Relaxed structures from a DFT study of As on B's site in Al7BN8 (Cm)

They can include metastable forms and reference structures, such as a clean host or a free molecule. Learned potentials proposed many of the starting structures, and made any amorphous part.

A periodic cell (Al42AsB5N48, charge -1, atomic moments summing to 0.6 μB), relaxed in r2SCAN:
96
Lattice="9.7657 0 0.0055 4.8829 -9.1373 0.0027 -0.0177 0 -10.5579" pbc="T T T"
Al 4.881 -9.131 -10.547
N 8.001 -9.134 -10.542
Al 9.88 -9.133 -10.538
Al 4.987 -6.062 -10.531
Al 9.737 -6.083 -10.541
N 12.886 -6.083 -10.519
Al 9.876 -3.059 -10.53
Al 4.845 -3.031 -10.544
N 8.007 -3.044 -10.523
Al 7.357 -7.585 -9.712
N 10.396 -7.59 -9.665
Al 12.249 -7.584 -9.661
Al 2.479 -1.552 -9.708
N 5.533 -1.531 -9.676
Al 7.377 -1.539 -9.669
N 5.467 -7.614 -9.631
Al 2.475 -4.601 -9.622
N 10.354 -4.593 -9.605
N 5.466 -4.524 -9.608
Al 7.353 -4.516 -9.615
N 10.349 -1.507 -9.624
N 3.245 -1.997 -8.102
N 8.057 -7.26 -8.031
Al 9.891 -7.551 -7.88
Al 4.835 -7.549 -7.873
Al 5.022 -1.598 -7.893
Al 9.73 -1.558 -7.863
N 12.711 -7.498 -7.793
N 3.007 -4.812 -7.769
Al 4.911 -4.561 -7.836
Al 9.809 -4.556 -7.832
N 7.904 -4.345 -7.766
N 7.838 -1.635 -7.798
As 7.332 -9.119 -7.319
N 5.371 -9.11 -7.016
N 5.522 -6.086 -6.99
N 10.592 -6.066 -6.974
B 12.201 -6.098 -6.986
Al 7.363 -5.96 -6.964
Al 2.489 -3.181 -6.978
N 5.73 -3.072 -6.973
B 7.329 -3.042 -6.986
N 10.412 -3.03 -6.985
N 5.434 -0.004 -6.975
Al 7.333 0 -6.952
N 12.758 -6.097 -5.376
N 7.877 -3.036 -5.379
Al 4.879 -6.087 -5.264
Al 9.762 -3.035 -5.26
Al 4.954 -9.127 -5.204
Al 9.761 -9.135 -5.158
N 12.843 -9.13 -5.212
N 7.995 -6.083 -5.232
Al 9.879 -6.088 -5.234
N 3.115 -3.048 -5.242
Al 5 -3.041 -5.24
N 8.005 -9.13 -4.732
Al 2.494 -4.556 -4.354
N 5.474 -7.575 -4.328
N 10.414 -7.594 -4.324
Al 12.262 -7.623 -4.329
N 5.498 -4.591 -4.347
Al 7.378 -4.575 -4.347
N 10.379 -4.535 -4.347
N 5.535 -1.536 -4.327
Al 7.385 -1.504 -4.335
N 10.36 -1.544 -4.331
Al 7.366 -7.536 -4.237
Al 2.485 -1.59 -4.249
Al 9.822 -7.583 -2.567
Al 4.951 -4.553 -2.571
Al 9.835 -4.571 -2.569
Al 4.941 -1.544 -2.568
N 12.805 -7.743 -2.487
Al 4.95 -7.61 -2.547
N 7.923 -4.655 -2.521
N 3.042 -4.477 -2.531
Al 9.836 -1.512 -2.549
N 7.926 -1.384 -2.493
N 7.908 -7.389 -2.423
N 3.026 -1.736 -2.436
N 5.558 -9.13 -1.708
Al 7.403 -9.135 -1.734
N 10.579 -9.129 -1.739
B 12.226 -9.132 -1.713
N 5.694 -6.069 -1.719
B 7.353 -6.059 -1.683
N 10.424 -6.077 -1.697
Al 12.262 -6.09 -1.685
B 2.47 -3.069 -1.697
N 10.575 -3.052 -1.722
N 5.544 -3.05 -1.699
Al 7.381 -3.034 -1.687
N 2.964 -3.099 -0.173
N 12.772 -9.127 -0.12
N 7.853 -6.028 -0.144

A periodic cell (Al42AsB5N48, charge -2), relaxed in r2SCAN:
96
Lattice="9.7657 0 0.0055 4.8829 -9.1373 0.0027 -0.0177 0 -10.5579" pbc="T T T"
N 12.864 -6.061 -10.529
Al 4.971 -6.036 -10.547
Al 4.793 -2.983 -10.519
N 8.005 -3.03 -10.542
Al 7.341 -7.617 -9.75
N 5.45 -7.596 -9.665
N 10.36 -7.57 -9.672
Al 12.221 -7.566 -9.68
N 5.574 -1.481 -9.708
Al 7.403 -1.513 -9.694
N 10.332 -1.492 -9.671
N 10.357 -4.577 -9.634
Al 2.481 -4.548 -9.627
N 5.451 -4.498 -9.632
Al 7.333 -4.49 -9.63
Al 2.486 -1.492 -9.64
N 3.44 -2.353 -8.293
N 7.976 -7.362 -8.005
Al 9.847 -7.581 -7.882
Al 4.806 -7.501 -7.912
Al 4.844 -4.478 -7.874
Al 9.827 -4.533 -7.862
Al 5.056 -1.619 -7.924
Al 9.734 -1.523 -7.913
N 12.682 -7.516 -7.815
N 2.955 -4.882 -7.762
N 7.924 -4.36 -7.789
N 7.853 -1.63 -7.811
As 2.391 -0.009 -7.398
N 5.328 -9.054 -7.055
N 10.543 -6.076 -7.003
B 12.171 -6.124 -7.026
N 5.49 -6.035 -7.03
Al 7.332 -5.966 -6.99
Al 2.51 -3.2 -7.017
N 5.779 -3.071 -6.976
B 7.343 -3.052 -6.994
N 10.435 -2.989 -7.023
N 5.397 -0.019 -6.971
Al 7.3 -0.009 -6.967
N 12.749 -6.098 -5.397
N 7.907 -3.029 -5.393
Al 4.87 -6.061 -5.298
N 7.983 -6.074 -5.258
Al 9.869 -6.076 -5.261
N 3.128 -3.037 -5.279
Al 5.018 -3.031 -5.263
Al 9.785 -3.019 -5.293
Al 4.943 -9.096 -5.238
N 12.837 -9.125 -5.235
Al 9.749 -9.131 -5.135
N 5.479 -7.554 -4.363
N 10.425 -7.566 -4.351
Al 2.499 -4.552 -4.381
N 5.498 -4.578 -4.36
Al 7.378 -4.562 -4.36
N 10.38 -4.523 -4.378
N 10.372 -1.515 -4.379
N 8.117 -9.105 -4.344
Al 12.263 -7.612 -4.349
Al 2.49 -1.595 -4.262
N 5.554 -1.542 -4.343
Al 7.391 -1.499 -4.349
Al 7.358 -7.491 -4.223
Al 4.957 -7.587 -2.572
Al 9.785 -7.576 -2.605
Al 9.826 -4.56 -2.594
N 3.037 -4.497 -2.567
Al 4.94 -4.524 -2.578
Al 4.909 -1.527 -2.599
Al 9.845 -1.496 -2.583
N 12.81 -7.73 -2.512
N 7.915 -4.615 -2.533
N 3 -1.804 -2.454
N 7.935 -1.368 -2.514
N 7.883 -7.291 -2.413
Al 7.44 -9.129 -1.854
N 5.58 -9.112 -1.76
N 10.577 -9.109 -1.773
N 10.547 -3.046 -1.759
B 12.23 -9.109 -1.747
N 10.414 -6.071 -1.721
Al 12.254 -6.082 -1.705
N 5.676 -6.041 -1.731
B 7.344 -6.033 -1.684
B 2.461 -3.05 -1.705
N 5.521 -3.018 -1.694
Al 7.359 -3.004 -1.698
N 12.777 -9.098 -0.152
N 2.922 -3.076 -0.223
N 8.024 -9.133 -0.068
N 7.843 -6.006 -0.125
Al 4.911 -9.112 -0.037
Al 9.89 -9.114 -0.019
Al 9.743 -6.062 -0.007
Al 9.897 -3.044 -0.003

A periodic cell (Al42AsB5N48, charge -2), relaxed in r2SCAN:
96
Lattice="9.7657 0 0.0055 4.8829 -9.1373 0.0027 -0.0177 0 -10.5579" pbc="T T T"
Al 5.015 -6.082 -10.521
Al 9.69 -6.118 -10.477
N 12.913 -6.084 -10.517
N 8.021 -3.088 -10.511
Al 9.89 -3.079 -10.513
Al 4.824 -3.05 -10.5
Al 0.025 -0.015 -10.525
N 3.124 -0.011 -10.508
Al 5.024 -0.017 -10.538
Al 7.395 -7.539 -9.751
N 10.479 -7.63 -9.718
Al 12.298 -7.603 -9.668
Al 2.504 -1.604 -9.7
Al 7.4 -1.572 -9.655
N 5.568 -1.541 -9.697
N 5.504 -7.642 -9.59
Al 2.499 -4.584 -9.588
N 5.486 -4.551 -9.606
Al 7.387 -4.597 -9.567
N 10.369 -4.608 -9.598
N 10.38 -1.52 -9.597
N 8.319 -6.76 -8.4
N 3.357 -2.33 -8.292
Al 9.91 -7.523 -7.955
Al 4.973 -1.621 -7.931
Al 4.844 -7.561 -7.826
N 12.721 -7.543 -7.791
Al 9.738 -4.64 -7.836
Al 4.878 -4.52 -7.842
N 7.852 -1.631 -7.792
Al 9.75 -1.593 -7.835
N 2.99 -4.897 -7.73
N 7.858 -4.303 -7.699
N 5.491 -6.06 -6.99
Al 7.351 -6.081 -7.01
N 10.614 -6.106 -6.951
B 12.193 -6.136 -6.983
Al 2.473 -3.224 -7.021
N 10.397 -3.083 -6.981
N 5.726 -3.044 -6.957
B 7.309 -3.048 -6.979
N 5.387 -0.003 -7.028
Al 7.297 -0.022 -6.972
As 7.223 -8.84 -6.902
N 0.414 -0.018 -6.937
Al 4.86 -6.101 -5.268
N 12.742 -6.14 -5.341
N 3.094 -3.073 -5.268
Al 4.976 -3.055 -5.254
Al 9.742 -3.063 -5.261
N 7.86 -3.024 -5.344
N 7.998 -6.083 -5.247
Al 9.866 -6.108 -5.24
Al 4.877 -0.02 -5.232
N 7.868 -0.018 -5.202
Al 9.721 -0.013 -5.159
N 3.006 -0.041 -5.056
Al 2.476 -4.581 -4.372
N 5.474 -4.599 -4.35
Al 7.356 -4.583 -4.381
N 5.447 -7.608 -4.33
Al 7.334 -7.556 -4.327
N 10.349 -7.641 -4.322
Al 12.212 -7.643 -4.311
N 10.366 -4.56 -4.341
Al 2.449 -1.627 -4.301
N 10.332 -1.555 -4.325
N 5.466 -1.532 -4.324
Al 7.33 -1.528 -4.311
N 7.896 -4.68 -2.562
Al 4.928 -4.567 -2.574
Al 9.81 -4.598 -2.566
N 3.017 -4.482 -2.553
N 12.785 -7.759 -2.481
Al 4.931 -7.631 -2.547
Al 9.812 -7.6 -2.546
N 7.895 -7.477 -2.509
N 3.018 -1.691 -2.498
Al 4.933 -1.564 -2.55
Al 9.816 -1.532 -2.539
N 7.905 -1.412 -2.482
N 5.668 -6.093 -1.745
B 7.331 -6.066 -1.75
N 10.403 -6.092 -1.676
Al 12.244 -6.093 -1.666
B 2.45 -3.095 -1.728
N 5.525 -3.072 -1.686
Al 7.366 -3.079 -1.667
N 10.555 -3.068 -1.732
N 0.666 -0.011 -1.7
Al 2.507 -0.013 -1.703
N 5.694 -0.015 -1.742
B 7.346 -0.018 -1.702
N 7.819 -6.045 -0.289
N 2.946 -3.11 -0.258
N 7.925 -0.021 -0.126

A periodic cell (Al42AsB5N48, charge -3, atomic moments summing to 0.6 μB), relaxed in r2SCAN:
96
Lattice="9.7657 0 0.0055 4.8829 -9.1373 0.0027 -0.0177 0 -10.5579" pbc="T T T"
Al 4.996 -6.059 -10.535
Al 9.724 -6.104 -10.542
N 12.89 -6.076 -10.525
N 8.017 -3.061 -10.536
Al 4.787 -3.002 -10.48
N 5.478 -7.622 -9.653
Al 7.381 -7.62 -9.698
N 10.426 -7.604 -9.689
Al 12.267 -7.587 -9.672
N 5.605 -1.498 -9.71
Al 7.428 -1.537 -9.691
N 10.332 -1.526 -9.67
Al 2.492 -4.571 -9.607
N 10.361 -4.611 -9.624
N 5.476 -4.526 -9.622
Al 7.359 -4.531 -9.611
Al 2.491 -1.518 -9.618
N 3.513 -2.42 -8.346
N 8.137 -7.117 -8.135
Al 9.865 -7.573 -7.901
Al 4.84 -7.529 -7.896
Al 9.813 -4.595 -7.853
Al 4.849 -4.481 -7.867
Al 5.087 -1.627 -7.926
Al 9.746 -1.568 -7.897
N 12.711 -7.521 -7.806
N 7.919 -4.325 -7.763
N 7.85 -1.641 -7.81
N 2.969 -4.875 -7.743
As 2.278 -0.261 -7.27
N 5.238 -9.103 -7.032
N 5.513 -6.051 -7.021
N 10.597 -6.099 -6.981
B 12.194 -6.124 -7.008
Al 7.363 -5.972 -7.009
Al 2.511 -3.145 -7.025
N 5.786 -3.075 -6.96
B 7.352 -3.053 -6.993
N 10.419 -3.054 -7.018
N 5.414 -0.026 -6.97
Al 7.33 -0.013 -6.963
N 12.777 -6.117 -5.377
N 7.916 -3.038 -5.375
Al 4.893 -6.083 -5.292
N 8 -6.089 -5.257
Al 9.887 -6.096 -5.26
N 3.145 -3.059 -5.273
Al 5.028 -3.049 -5.254
Al 9.792 -3.044 -5.288
Al 4.93 -9.128 -5.224
N 7.943 -0.003 -5.213
Al 4.891 -0.006 -5.133
N 5.493 -7.585 -4.361
Al 2.512 -4.569 -4.38
Al 7.39 -4.577 -4.362
N 10.393 -4.544 -4.369
N 10.378 -1.539 -4.365
N 8.157 -9.121 -4.325
N 10.441 -7.577 -4.338
Al 12.274 -7.622 -4.332
N 5.511 -4.596 -4.349
Al 2.503 -1.596 -4.284
N 5.562 -1.563 -4.329
Al 7.397 -1.52 -4.333
Al 7.378 -7.521 -4.232
Al 4.976 -7.608 -2.567
Al 9.793 -7.599 -2.599
Al 9.83 -4.586 -2.588
N 3.044 -4.516 -2.562
Al 4.946 -4.544 -2.567
Al 4.908 -1.549 -2.588
Al 9.858 -1.524 -2.572
N 12.828 -7.748 -2.499
N 7.922 -4.631 -2.54
N 3.002 -1.822 -2.458
N 7.945 -1.39 -2.5
N 7.892 -7.315 -2.417
N 5.593 -9.135 -1.754
N 10.593 -9.132 -1.769
N 10.556 -3.074 -1.755
Al 2.572 -0.013 -1.838
B 12.248 -9.132 -1.734
N 5.683 -6.062 -1.727
B 7.355 -6.05 -1.683
N 10.421 -6.092 -1.708
Al 12.262 -6.099 -1.694
B 2.463 -3.079 -1.706
N 5.523 -3.04 -1.676
Al 7.364 -3.031 -1.687
N 12.81 -9.122 -0.151
N 7.842 -6.026 -0.167
N 2.918 -3.104 -0.224
Al 4.938 -9.135 -0.026
Al 9.917 -9.133 -0.011
Al 9.908 -3.08 0.002
N 3.16 -0.015 -0.041

A periodic cell (Al42AsB5N48, charge -3, atomic moments summing to 0.6 μB), relaxed in r2SCAN:
96
Lattice="9.7657 0 0.0055 4.8829 -9.1373 0.0027 -0.0177 0 -10.5579" pbc="T T T"
Al 4.915 -9.134 -10.527
N 8.023 -9.136 -10.508
Al 9.915 -9.133 -10.532
Al 5.019 -6.056 -10.52
Al 9.683 -6.108 -10.454
N 12.914 -6.053 -10.5
N 8.031 -3.079 -10.504
Al 9.902 -3.074 -10.519
Al 4.799 -3.021 -10.451
Al 7.388 -7.567 -9.653
N 10.475 -7.617 -9.692
Al 12.298 -7.574 -9.654
Al 2.506 -1.57 -9.656
Al 7.42 -1.554 -9.66
N 5.599 -1.511 -9.699
N 5.485 -7.616 -9.611
Al 7.395 -4.589 -9.56
N 10.377 -4.593 -9.592
Al 2.508 -4.543 -9.563
N 5.498 -4.538 -9.594
N 10.366 -1.515 -9.61
N 8.347 -6.688 -8.371
N 3.482 -2.45 -8.384
Al 9.903 -7.513 -7.92
Al 5.034 -1.619 -7.928
Al 4.849 -7.537 -7.847
N 12.717 -7.507 -7.782
Al 9.749 -4.641 -7.835
Al 4.862 -4.488 -7.839
N 7.832 -1.618 -7.787
Al 9.733 -1.592 -7.843
N 2.986 -4.866 -7.699
N 7.874 -4.253 -7.696
As 2.232 -0.05 -7.155
N 5.183 -9.129 -6.981
N 10.266 -9.135 -6.999
Al 12.196 -9.132 -6.957
N 5.523 -6.055 -6.993
B 12.202 -6.109 -6.968
Al 7.375 -5.978 -7.017
Al 2.487 -3.121 -7.019
N 10.397 -3.079 -6.987
B 7.32 -3.016 -6.971
N 10.625 -6.093 -6.932
N 5.743 -3.038 -6.934
Al 4.884 -6.084 -5.268
N 7.994 -6.08 -5.254
N 12.77 -6.117 -5.333
N 3.115 -3.046 -5.257
N 7.886 -3.011 -5.333
Al 9.765 -3.045 -5.261
Al 4.877 -9.132 -5.18
Al 9.771 -9.132 -5.172
N 12.774 -9.132 -5.186
Al 9.876 -6.094 -5.231
Al 4.994 -3.035 -5.232
N 8.014 -9.129 -4.773
Al 2.493 -4.558 -4.372
Al 7.375 -4.569 -4.365
N 5.465 -7.589 -4.331
N 10.398 -7.594 -4.301
Al 12.244 -7.616 -4.298
Al 7.358 -7.544 -4.283
N 5.495 -4.585 -4.339
N 10.377 -4.544 -4.336
Al 2.476 -1.58 -4.292
N 5.515 -1.532 -4.303
Al 7.362 -1.51 -4.3
N 10.347 -1.537 -4.328
Al 9.82 -4.582 -2.557
N 3.028 -4.477 -2.552
Al 4.937 -4.546 -2.559
N 12.805 -7.739 -2.465
Al 4.95 -7.612 -2.544
Al 9.815 -7.578 -2.541
N 7.898 -7.412 -2.462
N 7.909 -4.654 -2.546
N 3.013 -1.717 -2.467
Al 4.931 -1.551 -2.543
Al 9.834 -1.517 -2.54
N 7.923 -1.39 -2.467
N 5.568 -9.132 -1.701
Al 7.413 -9.134 -1.707
N 10.585 -9.133 -1.736
B 12.242 -9.134 -1.693
N 5.673 -6.074 -1.736
B 7.344 -6.068 -1.712
N 10.408 -6.075 -1.657
Al 12.25 -6.07 -1.652
B 2.46 -3.064 -1.718
N 5.524 -3.053 -1.657
Al 7.367 -3.059 -1.654
N 10.556 -3.054 -1.735
N 2.93 -3.089 -0.253
N 7.815 -6.044 -0.247
N 12.817 -9.132 -0.116

A periodic cell (Al105AsB14N120, charge +2), relaxed in r2SCAN:
240
Lattice="9.7746 -9.1373 5.2844 -9.7746 -9.1373 -5.2844 4.8652 -9.1373 -10.5552" pbc="T T T"
Al -4.905 -16.676 -13.173
Al 0.067 -22.878 -13.139
N -1.796 -19.786 -13.146
N -1.796 -16.764 -13.145
Al 0.067 -13.671 -13.139
N 0.815 -21.346 -12.279
As -2.386 -18.275 -12.287
N 0.614 -18.275 -12.265
N -4.236 -15.234 -12.275
N 0.815 -15.203 -12.279
Al -2.406 -15.128 -12.243
N 2.969 -21.33 -10.671
N 2.969 -15.22 -10.671
N -1.918 -12.182 -10.682
Al -4.912 -15.225 -10.553
Al -0.02 -12.177 -10.554
N 3.122 -24.373 -10.526
Al 0.129 -21.334 -10.521
Al 4.869 -21.323 -10.549
N -1.848 -18.275 -10.54
Al 0.095 -18.275 -10.496
N 3.108 -18.275 -10.524
N -1.758 -15.232 -10.534
Al 0.13 -15.216 -10.521
Al 4.869 -15.226 -10.549
N 3.123 -12.176 -10.525
Al 2.457 -10.689 -9.652
N 5.494 -25.914 -9.626
Al 2.481 -22.883 -9.636
N 5.489 -22.822 -9.629
N 0.62 -19.792 -9.615
Al 2.507 -19.779 -9.625
N 5.478 -19.824 -9.63
N 0.619 -16.758 -9.615
Al 2.507 -16.77 -9.625
N -4.276 -16.731 -9.635
Al -2.408 -16.656 -9.563
N 5.478 -16.726 -9.63
N -4.275 -13.739 -9.642
Al -2.396 -13.721 -9.635
N 0.599 -13.671 -9.627
Al 2.481 -13.666 -9.636
N 5.489 -13.727 -9.628
N 0.588 -10.682 -9.633
N 5.494 -10.635 -9.625
Al 4.942 -22.841 -7.854
Al -4.818 -13.698 -7.862
Al 4.942 -13.708 -7.854
Al -4.814 -10.675 -7.866
Al 4.87 -10.735 -7.889
Al 0.053 -10.649 -7.855
N 3.03 -22.974 -7.792
N 7.923 -22.694 -7.804
N 7.911 -19.919 -7.795
Al 0.082 -19.814 -7.832
Al 4.95 -19.784 -7.848
Al 9.83 -19.803 -7.85
N 3.034 -19.675 -7.787
N 3.034 -16.875 -7.787
Al 4.949 -16.766 -7.848
Al 0.082 -16.737 -7.832
Al 9.83 -16.747 -7.85
N -1.84 -16.624 -7.771
N 7.911 -16.631 -7.795
N 7.923 -13.856 -7.805
N -1.851 -13.836 -7.796
Al 0.065 -13.716 -7.848
N 3.03 -13.575 -7.792
N -6.732 -10.79 -7.802
N 3.001 -10.785 -7.8
N -1.859 -10.535 -7.801
N 3 -7.49 -7.8
N 0.657 -21.328 -6.981
Al 2.496 -21.324 -6.971
N 5.701 -21.32 -7.01
B 7.33 -21.298 -6.994
N 10.422 -21.31 -6.982
N 0.821 -18.275 -7.004
B 2.452 -18.275 -6.984
N 5.535 -18.275 -6.988
Al 7.373 -18.275 -6.976
N 10.583 -18.275 -7.004
B 7.33 -15.252 -6.994
N -4.065 -15.23 -7.014
B -2.434 -15.222 -6.977
N 0.657 -15.222 -6.981
Al 2.496 -15.227 -6.971
N 5.701 -15.229 -7.01
N 10.422 -15.239 -6.982
Al 7.368 -12.285 -6.959
B -7.316 -12.195 -7.019
N -4.228 -12.187 -7.004
Al -2.389 -12.184 -6.985
N 0.809 -12.182 -7.008
B 2.428 -12.189 -6.99
N 5.539 -12.178 -6.99
N -4.07 -9.137 -7.025
B -2.439 -9.137 -7.007
N 0.636 -9.137 -6.99
Al 2.464 -9.137 -6.979
N 5.563 -9.137 -7.006
N 2.975 -18.275 -5.392
N 12.739 -18.275 -5.383
N -1.908 -15.229 -5.391
N 7.856 -15.23 -5.397
N -6.778 -12.205 -5.419
N 2.969 -12.175 -5.396
N -1.913 -9.137 -5.405
N 2.969 -6.099 -5.396
Al 5.009 -21.32 -5.251
Al 4.875 -18.274 -5.274
N 8.008 -18.275 -5.252
Al 9.878 -18.274 -5.251
Al 14.63 -18.275 -5.271
Al -0.007 -15.229 -5.267
Al 5.009 -15.229 -5.251
Al 9.754 -15.236 -5.27
Al -4.876 -12.198 -5.292
N -1.754 -12.191 -5.259
Al 0.118 -12.189 -5.253
Al 4.862 -12.186 -5.268
N -6.629 -9.137 -5.258
Al -4.74 -9.138 -5.272
Al -0.018 -9.137 -5.276
Al 0.118 -6.086 -5.253
N 3.135 -21.325 -5.249
Al 0.129 -18.275 -5.244
N 3.135 -15.223 -5.249
N 8.016 -12.18 -5.25
N 3.091 -9.137 -5.247
Al 4.927 -9.137 -5.178
Al -7.28 -10.666 -4.468
Al -7.28 -7.609 -4.468
N 0.614 -19.825 -4.351
Al 2.495 -19.832 -4.365
N 5.493 -19.773 -4.357
Al 7.371 -19.762 -4.362
Al -2.391 -16.785 -4.356
N 5.493 -16.776 -4.357
Al 7.371 -16.787 -4.361
N 0.614 -16.725 -4.351
Al 2.495 -16.717 -4.365
Al 12.232 -16.722 -4.368
N -4.27 -13.684 -4.358
Al -2.387 -13.677 -4.362
N 0.609 -13.73 -4.351
Al 2.487 -13.738 -4.363
N 5.499 -13.673 -4.358
Al 7.378 -13.691 -4.351
N -4.259 -10.69 -4.378
Al -2.372 -10.695 -4.384
N 5.499 -10.681 -4.351
N 0.588 -10.636 -4.351
Al 2.461 -10.635 -4.355
N -4.259 -7.585 -4.378
Al -2.372 -7.58 -4.384
N 0.588 -7.638 -4.351
Al 2.461 -7.639 -4.355
N 0.61 -4.545 -4.351
Al 2.487 -4.536 -4.363
N 10.363 -16.73 -4.348
N 10.374 -13.741 -4.343
Al 7.367 -10.756 -4.279
Al 0.076 -16.765 -2.576
Al 9.828 -16.763 -2.57
Al 4.96 -16.736 -2.582
Al 0.075 -13.694 -2.576
Al 4.957 -13.713 -2.578
Al 9.839 -13.696 -2.564
Al -4.686 -10.692 -2.598
Al 0.063 -10.672 -2.571
Al 4.946 -10.651 -2.558
Al -4.686 -7.583 -2.598
Al 0.063 -7.602 -2.571
Al 4.946 -7.623 -2.558
Al 0.075 -4.58 -2.576
N -1.84 -16.879 -2.514
N 7.916 -16.876 -2.517
N 3.042 -16.621 -2.518
N 3.039 -13.825 -2.523
N -1.842 -13.583 -2.514
N 7.923 -13.576 -2.512
N -1.866 -10.787 -2.519
N 7.934 -10.787 -2.487
N 3.034 -10.533 -2.523
N 3.034 -7.741 -2.523
N -1.866 -7.487 -2.519
N -1.842 -4.691 -2.514
N 3.039 -4.449 -2.523
N 0.669 -18.275 -1.704
Al 2.509 -18.274 -1.721
Al -2.379 -15.235 -1.7
N 0.829 -15.228 -1.733
B 2.458 -15.217 -1.734
N 5.547 -15.224 -1.72
Al 7.386 -15.227 -1.701
N 10.583 -15.23 -1.724
B 12.203 -15.223 -1.705
B -2.416 -12.206 -1.708
N 0.656 -12.182 -1.711
Al 2.497 -12.18 -1.703
N 5.71 -12.181 -1.73
B 7.34 -12.19 -1.693
Al -2.372 -9.137 -1.697
N 0.813 -9.137 -1.733
B 2.447 -9.137 -1.714
N 5.545 -9.137 -1.711
Al 7.386 -9.137 -1.673
B -2.416 -6.069 -1.708
N 0.656 -6.093 -1.711
Al 2.497 -6.094 -1.702
Al -2.379 -3.039 -1.699
N 0.829 -3.046 -1.733
N 2.996 -15.207 -0.135
N 7.866 -12.183 -0.107
N 2.979 -9.137 -0.122
Al 0.128 -15.221 0.015
Al 4.899 -15.214 -0.007
N 8.02 -15.22 0.025
N 3.141 -12.174 0.02
Al 5.018 -12.177 0.028
Al 9.767 -12.184 0.018
Al 0.132 -9.137 0.028
Al 4.88 -9.137 0.01
N 8.027 -9.137 0.042
N 3.141 -6.101 0.02
Al 5.018 -6.098 0.028
Al 0.128 -3.054 0.016
Al 2.503 -13.657 0.906
N 5.505 -13.728 0.927
Al 7.387 -13.734 0.923
Al 2.497 -10.687 0.915
N 5.502 -10.632 0.928
Al 7.384 -10.627 0.928
Al 2.497 -7.587 0.915
N 5.502 -7.643 0.928
Al 2.503 -4.619 0.906
Al 9.851 -10.648 2.708
N 7.935 -10.533 2.77
B 7.346 -9.137 3.565
